Relaxed structures from a DFT study of O at the coincidence interface of Rh(111) with O-terminated α-quartz SiO2(0001)

They can include metastable forms and reference structures, such as a clean host or a free molecule. Learned potentials proposed many of the starting structures, and made any amorphous part.

A slab (O49Rh91Si20, net moment 2.5 μB), relaxed in r2SCAN with the first 25 atoms held:
160
Lattice="9.4058 2.3273 0 -6.7184 6.982 0 0 0 39.36" pbc="T T F"
Si 6.759 2.801 15.211
Si -1.368 5.138 15.159
Si 3.538 5.823 15.162
Si 2.086 1.313 15.308
O 3.373 4.377 15.846
O -1.417 3.805 16.044
O 6.399 4.162 15.973
O -1.533 6.417 16.189
O -4.511 6.906 16.183
O 1.36 2.375 16.344
O -0.164 8.589 16.314
O 3.611 6.901 16.414
Rh -2.983 6.443 17.659
Rh 3.714 4.147 17.835
Rh -0.254 1.803 17.93
Rh 5.121 1.808 17.916
Rh 1.062 4.144 17.946
Rh 6.403 4.155 17.924
Rh -0.327 6.392 17.92
Rh 5.032 6.444 17.935
Rh -5.687 6.505 17.917
Rh 1.053 8.769 17.938
Rh 2.431 1.874 18.037
Rh -1.655 4.065 17.965
Rh 2.333 6.461 17.959
O -1.006 1.521 6.523
O 3.76 2.567 6.519
O -4.148 4.899 6.538
O 0.377 6.108 6.497
O 3.199 3.739 7.467
O -4.704 6.044 7.52
O -0.067 7.269 7.521
O -1.516 2.645 7.557
Si 0.857 6.035 8.04
Si -0.59 1.414 8.084
Si 4.127 2.56 8.096
Si -3.803 4.828 8.117
O 2.366 6.276 8.488
O 0.897 1.686 8.584
O 5.585 2.907 8.633
O -2.353 5.136 8.695
O 3.456 1.51 9.12
O 8.157 2.643 9.065
O 0.229 5.001 9.103
O 4.896 6.101 9.111
Si 1.97 1.364 9.741
Si 6.691 2.545 9.746
Si 3.393 5.959 9.688
Si -1.22 4.814 9.79
O 3.216 4.478 10.313
O -4.934 6.851 10.318
O -0.268 8.048 10.333
O -1.295 3.297 10.35
O 3.127 7.01 10.889
O 1.786 2.401 10.974
O 6.606 3.58 10.984
O -1.405 5.822 11.041
Si -5.676 6.042 11.509
Si -2.097 2.579 11.567
Si 2.479 3.736 11.558
Si -0.882 7.244 11.597
O -3.242 3.576 12.083
O 1.359 4.684 12.221
O 2.533 9.226 12.165
O -2.121 8.007 12.301
O 3.557 3.38 12.706
O -4.618 5.712 12.671
O 0.304 7.034 12.675
O -1.086 2.244 12.789
Si -3.703 4.544 13.283
Si -0.312 0.956 13.397
Si 4.354 2.174 13.424
Si 1.047 5.782 13.367
O 5.796 2.666 13.923
O 1.147 1.295 13.986
O -2.454 5.268 13.988
O 2.384 6.27 14.118
O 4.922 5.984 14.359
O 0.096 5.161 14.494
O 8.266 2.674 14.641
O 3.553 1.639 14.725
Rh 5.074 3.373 20.044
Rh 7.77 3.384 20.048
Rh 1.031 5.692 20.043
Rh 1.056 1.027 20.119
Rh 3.757 1.04 20.054
Rh -3.014 3.373 20.058
Rh -0.312 3.373 20.116
Rh 2.403 3.379 20.123
Rh -4.314 5.702 20.071
Rh -1.671 5.694 20.061
Rh 3.727 5.69 20.122
Rh -0.295 8.01 20.128
Rh 2.404 8.038 20.059
Rh -1.639 2.573 22.277
Rh 1.047 2.578 22.289
Rh 3.739 2.574 22.259
Rh 6.426 2.575 22.285
Rh 9.106 2.57 22.257
Rh -2.988 4.916 22.254
Rh -0.308 4.9 22.289
Rh 2.387 4.909 22.284
Rh 5.078 4.901 22.267
Rh -4.326 7.23 22.267
Rh -1.628 7.231 22.294
Rh 1.042 7.222 22.276
Rh 3.733 7.228 22.297
Rh -0.296 1.8 24.472
Rh 2.394 1.799 24.476
Rh 5.075 1.803 24.479
Rh -1.65 4.124 24.472
Rh 1.044 4.129 24.479
Rh 3.736 4.123 24.466
Rh 6.419 4.128 24.468
Rh -5.67 6.456 24.473
Rh -2.986 6.454 24.471
Rh -0.297 6.453 24.487
Rh 2.396 6.457 24.477
Rh 5.078 6.452 24.474
Rh 1.047 8.787 24.475
Rh 1.047 1.031 26.676
Rh 3.734 1.02 26.671
Rh 5.076 3.349 26.673
Rh -2.977 3.361 26.67
Rh -0.293 3.354 26.683
Rh 2.39 3.357 26.677
Rh 7.764 3.353 26.678
Rh -4.331 5.68 26.681
Rh -1.636 5.684 26.679
Rh 1.046 5.685 26.676
Rh 3.73 5.684 26.684
Rh -0.296 8.01 26.692
Rh 2.388 8.016 26.672
Rh 9.108 2.583 28.848
Rh 5.081 4.906 28.823
Rh -1.651 2.579 28.863
Rh 1.054 2.579 28.854
Rh 3.74 2.586 28.86
Rh 6.414 2.594 28.869
Rh -2.99 4.893 28.862
Rh -0.291 4.903 28.851
Rh 2.405 4.907 28.863
Rh -4.327 7.231 28.853
Rh -1.647 7.23 28.851
Rh 1.052 7.239 28.851
Rh 3.739 7.228 28.866
Rh -0.294 1.802 31.009
Rh 2.389 1.803 31.01
Rh 5.078 1.753 30.999
Rh 1.058 4.128 31.011
Rh -1.599 4.157 30.998
Rh -5.674 6.457 31.009
Rh -2.99 6.45 31.01
Rh -0.296 6.456 31.005
Rh 2.348 6.483 30.998
Rh 1.046 8.797 31.011
Rh 3.693 4.098 31.091
Rh 6.471 4.114 31.094
Rh 5.07 6.506 31.09
O 5.076 4.904 32.243
